Relaxed structures from a DFT study of Ti(CH3CH(CH2)CH3)F3 adsorbed on Al-terminated γ-TiAl(110)

They can include metastable forms and reference structures, such as a clean host or a free molecule. Learned potentials proposed many of the starting structures, and made any amorphous part.

A slab (Al48C4F3H9Ti37), relaxed in rev-vdW-DF2 with the first 48 atoms held:
101
Lattice="12.1905 0 0 -4.0635 11.2331 0 0 0 27.5" pbc="T T F"
Al 0 1.404 6
Al 4.064 1.404 6
Al 8.127 1.404 6
Al 0 4.212 6
Al 4.064 4.212 6
Al 8.127 4.212 6
Al 0 7.021 6
Al 4.064 7.021 6
Al 8.127 7.021 6
Al 0 9.829 6
Al 4.064 9.829 6
Al 8.127 9.829 6
Ti 2.032 0 7.404
Ti 6.095 0 7.404
Ti 10.159 0 7.404
Ti 2.032 2.808 7.404
Ti 6.095 2.808 7.404
Ti 10.159 2.808 7.404
Ti -2.032 5.617 7.404
Ti 2.032 5.617 7.404
Ti 6.095 5.617 7.404
Ti -2.032 8.425 7.404
Ti 2.032 8.425 7.404
Ti 6.095 8.425 7.404
Al 0 1.404 8.808
Al 4.064 1.404 8.808
Al 8.127 1.404 8.808
Al 0 4.212 8.808
Al 4.064 4.212 8.808
Al 8.127 4.212 8.808
Al 0 7.021 8.808
Al 4.064 7.021 8.808
Al 8.127 7.021 8.808
Al 0 9.829 8.808
Al 4.064 9.829 8.808
Al 8.127 9.829 8.808
Ti 2.032 0 10.212
Ti 6.095 0 10.212
Ti 10.159 0 10.212
Ti 2.032 2.808 10.212
Ti 6.095 2.808 10.212
Ti 10.159 2.808 10.212
Ti -2.032 5.617 10.212
Ti 2.032 5.617 10.212
Ti 6.095 5.617 10.212
Ti -2.032 8.425 10.212
Ti 2.032 8.425 10.212
Ti 6.095 8.425 10.212
Al -0.001 1.397 11.625
Al 4.061 1.405 11.614
Al 8.13 1.422 11.639
Al 0.005 4.217 11.639
Al 4.058 4.217 11.641
Al 8.127 4.21 11.65
Al 0.007 7.011 11.64
Al 4.061 7.016 11.632
Al 0.003 9.825 11.623
Al 4.064 9.835 11.623
Al 8.124 9.811 11.641
Al 8.126 7.024 11.651
Ti 6.1 0.016 13.014
Ti 10.157 0.001 13.035
Ti 2.028 2.807 13.018
Ti 2.039 8.416 13.013
Ti -2.036 11.214 13.02
Ti 6.045 2.832 13.073
Ti 10.209 2.824 13.08
Ti 2.049 5.605 13.123
Ti 6.098 5.618 13.066
Ti 10.151 5.615 13.073
Ti -1.976 8.401 13.081
Ti 6.038 8.412 13.077
Al 0.016 1.367 14.344
Al 4.052 1.381 14.31
Al 8.121 1.429 14.346
Al 0.022 9.85 14.338
Al 8.125 9.805 14.347
Al 4.046 9.868 14.342
Al 8.119 4.208 14.387
Al 8.123 7.025 14.384
Al -0.02 4.173 14.489
Al 4.049 4.179 14.548
Al -0.017 7.054 14.506
Al 4.091 7.065 14.488
Ti 2.063 5.603 15.784
F 0.626 4.284 16.239
F 0.6 6.924 16.25
F 3.471 6.97 16.236
H 2.791 2.213 16.546
C 3.659 4.204 16.738
H 5.311 1.976 16.81
H 4.748 4.404 16.812
C 3.337 2.801 17.313
H 3.28 4.968 17.46
C 4.622 2.045 17.668
H 4.402 1.022 18.009
H 1.473 3.387 18.307
H 5.158 2.567 18.479
C 2.421 2.883 18.54
H 2.185 1.876 18.915
H 2.919 3.436 19.354

A slab (Al48C4F3H9Ti37), relaxed in rev-vdW-DF2 with the first 48 atoms held:
101
Lattice="12.1905 0 0 -4.0635 11.2331 0 0 0 27.5" pbc="T T F"
Al 0 1.404 6
Al 4.064 1.404 6
Al 8.127 1.404 6
Al 0 4.212 6
Al 4.064 4.212 6
Al 8.127 4.212 6
Al 0 7.021 6
Al 4.064 7.021 6
Al 8.127 7.021 6
Al 0 9.829 6
Al 4.064 9.829 6
Al 8.127 9.829 6
Ti 2.032 0 7.404
Ti 6.095 0 7.404
Ti 10.159 0 7.404
Ti 2.032 2.808 7.404
Ti 6.095 2.808 7.404
Ti 10.159 2.808 7.404
Ti -2.032 5.617 7.404
Ti 2.032 5.617 7.404
Ti 6.095 5.617 7.404
Ti -2.032 8.425 7.404
Ti 2.032 8.425 7.404
Ti 6.095 8.425 7.404
Al 0 1.404 8.808
Al 4.064 1.404 8.808
Al 8.127 1.404 8.808
Al 0 4.212 8.808
Al 4.064 4.212 8.808
Al 8.127 4.212 8.808
Al 0 7.021 8.808
Al 4.064 7.021 8.808
Al 8.127 7.021 8.808
Al 0 9.829 8.808
Al 4.064 9.829 8.808
Al 8.127 9.829 8.808
Ti 2.032 0 10.212
Ti 6.095 0 10.212
Ti 10.159 0 10.212
Ti 2.032 2.808 10.212
Ti 6.095 2.808 10.212
Ti 10.159 2.808 10.212
Ti -2.032 5.617 10.212
Ti 2.032 5.617 10.212
Ti 6.095 5.617 10.212
Ti -2.032 8.425 10.212
Ti 2.032 8.425 10.212
Ti 6.095 8.425 10.212
Al -0.002 1.407 11.62
Al 4.066 1.422 11.639
Al 8.127 1.395 11.628
Al -0.006 4.219 11.641
Al 4.066 4.213 11.648
Al 8.128 4.213 11.635
Al -0.003 7.011 11.634
Al 8.132 7.013 11.636
Al -0.001 9.833 11.623
Al 4.063 9.812 11.644
Al 8.131 9.827 11.623
Al 4.066 7.028 11.651
Ti 2.039 0.018 13.013
Ti 10.152 2.81 13.027
Ti -2.027 8.412 13.01
Ti 2.025 11.23 13.036
Ti 6.099 11.217 13.029
Ti 1.987 2.838 13.074
Ti 6.141 2.821 13.075
Ti 2.048 5.624 13.069
Ti 6.092 5.621 13.068
Ti 10.148 5.602 13.105
Ti 1.969 8.41 13.081
Ti 6.163 8.404 13.086
Al 0.002 1.388 14.323
Al 4.059 1.429 14.346
Al 8.136 1.366 14.344
Al 4.063 9.805 14.346
Al 8.157 9.85 14.341
Al -0.023 9.861 14.345
Al 4.068 4.213 14.387
Al 4.068 7.032 14.384
Al -0.006 4.211 14.498
Al 8.088 4.175 14.495
Al 0.019 7.049 14.483
Al 8.123 7.054 14.527
Ti -2.003 5.569 15.802
F 8.679 4.292 16.248
F -0.594 6.942 16.227
F 8.724 6.928 16.268
H 10.912 3.08 16.575
H 0.392 3.656 16.678
C -0.664 3.99 16.679
H 0.822 5.966 17.912
C -0.932 4.663 18.042
H -1.676 5.507 17.953
H 9.662 3.285 18.612
C 0.34 5.285 18.624
H 1.054 4.484 18.875
C 10.605 3.679 19.019
H -0.909 2.83 19.203
H 0.121 5.846 19.544
H 10.392 4.164 19.983

A slab (Al48C4F3H9Ti37), relaxed in rev-vdW-DF2 with the first 48 atoms held:
101
Lattice="12.1905 0 0 -4.0635 11.2331 0 0 0 27.5" pbc="T T F"
Al 0 1.404 6
Al 4.064 1.404 6
Al 8.127 1.404 6
Al 0 4.212 6
Al 4.064 4.212 6
Al 8.127 4.212 6
Al 0 7.021 6
Al 4.064 7.021 6
Al 8.127 7.021 6
Al 0 9.829 6
Al 4.064 9.829 6
Al 8.127 9.829 6
Ti 2.032 0 7.404
Ti 6.095 0 7.404
Ti 10.159 0 7.404
Ti 2.032 2.808 7.404
Ti 6.095 2.808 7.404
Ti 10.159 2.808 7.404
Ti -2.032 5.617 7.404
Ti 2.032 5.617 7.404
Ti 6.095 5.617 7.404
Ti -2.032 8.425 7.404
Ti 2.032 8.425 7.404
Ti 6.095 8.425 7.404
Al 0 1.404 8.808
Al 4.064 1.404 8.808
Al 8.127 1.404 8.808
Al 0 4.212 8.808
Al 4.064 4.212 8.808
Al 8.127 4.212 8.808
Al 0 7.021 8.808
Al 4.064 7.021 8.808
Al 8.127 7.021 8.808
Al 0 9.829 8.808
Al 4.064 9.829 8.808
Al 8.127 9.829 8.808
Ti 2.032 0 10.212
Ti 6.095 0 10.212
Ti 10.159 0 10.212
Ti 2.032 2.808 10.212
Ti 6.095 2.808 10.212
Ti 10.159 2.808 10.212
Ti -2.032 5.617 10.212
Ti 2.032 5.617 10.212
Ti 6.095 5.617 10.212
Ti -2.032 8.425 10.212
Ti 2.032 8.425 10.212
Ti 6.095 8.425 10.212
Al 0.002 1.412 11.624
Al 4.059 1.387 11.639
Al 8.13 1.401 11.624
Al 0.003 4.229 11.644
Al 4.065 4.208 11.624
Al 8.123 4.214 11.623
Al 4.068 7.028 11.636
Al 8.123 7.029 11.634
Al -0.001 9.829 11.648
Al 4.066 9.826 11.636
Al 8.123 9.823 11.64
Al 0.002 7.013 11.651
Ti 2.039 2.812 13.036
Ti 6.09 2.791 13.016
Ti 10.159 2.822 13.028
Ti 6.09 5.628 13.011
Ti 6.103 11.231 13.027
Ti 2.103 5.634 13.085
Ti 10.1 5.635 13.081
Ti -2.019 8.42 13.069
Ti 2.026 8.418 13.068
Ti 6.089 8.439 13.104
Ti -2.083 11.213 13.077
Ti 2.07 11.21 13.072
Al 0.001 1.44 14.333
Al 4.062 1.379 14.347
Al 8.134 1.422 14.335
Al 0.003 4.238 14.345
Al 4.088 4.179 14.348
Al 8.102 4.191 14.339
Al 0.004 7.009 14.384
Al -0.001 9.829 14.386
Al 4.057 6.988 14.526
Al 8.144 6.99 14.483
Al 8.121 9.831 14.502
Al 4.027 9.864 14.491
Ti 6.122 8.47 15.802
F 7.534 7.1 16.229
F 4.614 9.747 16.245
F 4.659 7.11 16.267
H 6.858 10.966 16.574
C 7.459 10.048 16.683
H -3.67 10.366 16.69
H 8.916 8.063 17.946
H 6.424 8.536 17.947
C 7.169 9.378 18.044
C 8.428 8.752 18.648
H 5.568 10.761 18.585
H -3.045 9.549 18.904
C 6.502 10.366 19.008
H 7.178 11.213 19.202
H 8.192 8.197 19.568
H 6.271 9.882 19.969

A slab (Al48C4F3H9Ti37), relaxed in rev-vdW-DF2 with the first 48 atoms held:
101
Lattice="12.1905 0 0 -4.0635 11.2331 0 0 0 27.5" pbc="T T F"
Al 0 1.404 6
Al 4.064 1.404 6
Al 8.127 1.404 6
Al 0 4.212 6
Al 4.064 4.212 6
Al 8.127 4.212 6
Al 0 7.021 6
Al 4.064 7.021 6
Al 8.127 7.021 6
Al 0 9.829 6
Al 4.064 9.829 6
Al 8.127 9.829 6
Ti 2.032 0 7.404
Ti 6.095 0 7.404
Ti 10.159 0 7.404
Ti 2.032 2.808 7.404
Ti 6.095 2.808 7.404
Ti 10.159 2.808 7.404
Ti -2.032 5.617 7.404
Ti 2.032 5.617 7.404
Ti 6.095 5.617 7.404
Ti -2.032 8.425 7.404
Ti 2.032 8.425 7.404
Ti 6.095 8.425 7.404
Al 0 1.404 8.808
Al 4.064 1.404 8.808
Al 8.127 1.404 8.808
Al 0 4.212 8.808
Al 4.064 4.212 8.808
Al 8.127 4.212 8.808
Al 0 7.021 8.808
Al 4.064 7.021 8.808
Al 8.127 7.021 8.808
Al 0 9.829 8.808
Al 4.064 9.829 8.808
Al 8.127 9.829 8.808
Ti 2.032 0 10.212
Ti 6.095 0 10.212
Ti 10.159 0 10.212
Ti 2.032 2.808 10.212
Ti 6.095 2.808 10.212
Ti 10.159 2.808 10.212
Ti -2.032 5.617 10.212
Ti 2.032 5.617 10.212
Ti 6.095 5.617 10.212
Ti -2.032 8.425 10.212
Ti 2.032 8.425 10.212
Ti 6.095 8.425 10.212
Al -0.007 1.41 11.643
Al 4.065 1.403 11.648
Al 8.13 1.407 11.635
Al -0.003 4.206 11.633
Al 4.064 4.217 11.65
Al 8.132 4.206 11.637
Al 0 7.026 11.624
Al 4.061 7.003 11.642
Al 8.131 7.018 11.623
Al 0.002 9.847 11.64
Al 4.063 9.821 11.625
Al 8.124 9.83 11.619
Ti 10.15 -0.001 13.021
Ti -2.025 5.609 13.014
Ti -2.024 8.442 13.017
Ti 2.028 8.423 13.035
Ti 6.092 8.407 13.024
Ti 1.983 0.026 13.075
Ti 6.147 0.013 13.075
Ti 2.038 2.812 13.068
Ti 6.093 2.809 13.068
Ti 10.16 2.801 13.113
Ti 1.973 5.601 13.079
Ti 6.155 5.596 13.081
Al 4.061 6.995 14.347
Al 8.15 7.041 14.339
Al -0.018 7.057 14.347
Al 4.074 9.79 14.345
Al 8.12 9.806 14.319
Al -0.003 9.855 14.347
Al 4.066 1.402 14.38
Al 4.067 4.219 14.381
Al -0.016 1.382 14.526
Al 8.096 1.366 14.49
Al 8.112 4.249 14.511
Al 0.023 4.256 14.49
Ti 10.196 2.787 15.775
F 8.728 1.479 16.23
F -0.596 4.134 16.248
F 8.732 4.114 16.249
H 1.436 0.374 16.559
H 11.037 0.307 16.677
C 11.635 1.237 16.68
H 1.778 2.839 16.704
C 0.838 0.952 17.294
H 11.136 1.892 17.448
C 1.605 2.236 17.608
H 2.586 2 18.047
H 1.05 2.859 18.328
H 8.312 10.358 18.305
C 0.691 0.074 18.542
H -2.387 11.071 18.971
H 0.098 0.59 19.314

A slab (Al48C4F3H9Ti37), relaxed in rev-vdW-DF2 with the first 48 atoms held:
101
Lattice="12.1905 0 0 -4.0635 11.2331 0 0 0 27.5" pbc="T T F"
Al 0 1.404 6
Al 4.064 1.404 6
Al 8.127 1.404 6
Al 0 4.212 6
Al 4.064 4.212 6
Al 8.127 4.212 6
Al 0 7.021 6
Al 4.064 7.021 6
Al 8.127 7.021 6
Al 0 9.829 6
Al 4.064 9.829 6
Al 8.127 9.829 6
Ti 2.032 0 7.404
Ti 6.095 0 7.404
Ti 10.159 0 7.404
Ti 2.032 2.808 7.404
Ti 6.095 2.808 7.404
Ti 10.159 2.808 7.404
Ti -2.032 5.617 7.404
Ti 2.032 5.617 7.404
Ti 6.095 5.617 7.404
Ti -2.032 8.425 7.404
Ti 2.032 8.425 7.404
Ti 6.095 8.425 7.404
Al 0 1.404 8.808
Al 4.064 1.404 8.808
Al 8.127 1.404 8.808
Al 0 4.212 8.808
Al 4.064 4.212 8.808
Al 8.127 4.212 8.808
Al 0 7.021 8.808
Al 4.064 7.021 8.808
Al 8.127 7.021 8.808
Al 0 9.829 8.808
Al 4.064 9.829 8.808
Al 8.127 9.829 8.808
Ti 2.032 0 10.212
Ti 6.095 0 10.212
Ti 10.159 0 10.212
Ti 2.032 2.808 10.212
Ti 6.095 2.808 10.212
Ti 10.159 2.808 10.212
Ti -2.032 5.617 10.212
Ti 2.032 5.617 10.212
Ti 6.095 5.617 10.212
Ti -2.032 8.425 10.212
Ti 2.032 8.425 10.212
Ti 6.095 8.425 10.212
Al 0.003 1.401 11.635
Al 4.059 1.399 11.64
Al 8.125 1.404 11.648
Al 0.003 4.21 11.624
Al 4.065 4.22 11.624
Al 8.122 4.195 11.639
Al -0.003 7.023 11.623
Al 4.067 7.037 11.644
Al 8.128 7.016 11.624
Al -0.004 9.837 11.635
Al 8.132 9.836 11.636
Al 4.065 9.821 11.651
Ti 2.038 2.806 13.027
Ti 2.032 5.63 13.028
Ti 6.102 5.619 13.036
Ti 10.153 5.6 13.016
Ti -2.037 8.436 13.012
Ti 2.025 0.013 13.104
Ti 6.042 2.788 13.079
Ti 10.197 2.785 13.071
Ti 1.973 8.444 13.082
Ti 6.166 8.441 13.084
Ti 2.044 11.229 13.07
Ti 6.088 11.226 13.067
Al 0.007 4.23 14.335
Al 4.063 4.247 14.334
Al 8.126 4.187 14.347
Al -0.025 6.999 14.339
Al 4.066 7.045 14.346
Al 8.151 6.987 14.348
Al 8.126 1.404 14.386
Al 4.068 9.818 14.384
Al -0.038 1.438 14.489
Al 4.054 1.406 14.503
Al 0.017 9.798 14.486
Al 8.118 9.795 14.524
Ti 2.056 0.043 15.803
F 0.546 1.321 16.242
F -0.592 9.911 16.233
F -3.473 9.917 16.266
H 2.804 2.546 16.575
C 3.386 1.617 16.693
H 4.454 1.912 16.71
H 2.32 0.111 17.939
C 3.063 0.954 18.05
H 0.744 10.867 18
H 1.451 2.342 18.545
C 4.306 0.328 18.687
H 5.018 1.124 18.956
C 2.373 1.945 18.994
H 3.045 2.79 19.206
H -0.018 11.012 19.603
H 2.114 1.462 19.948
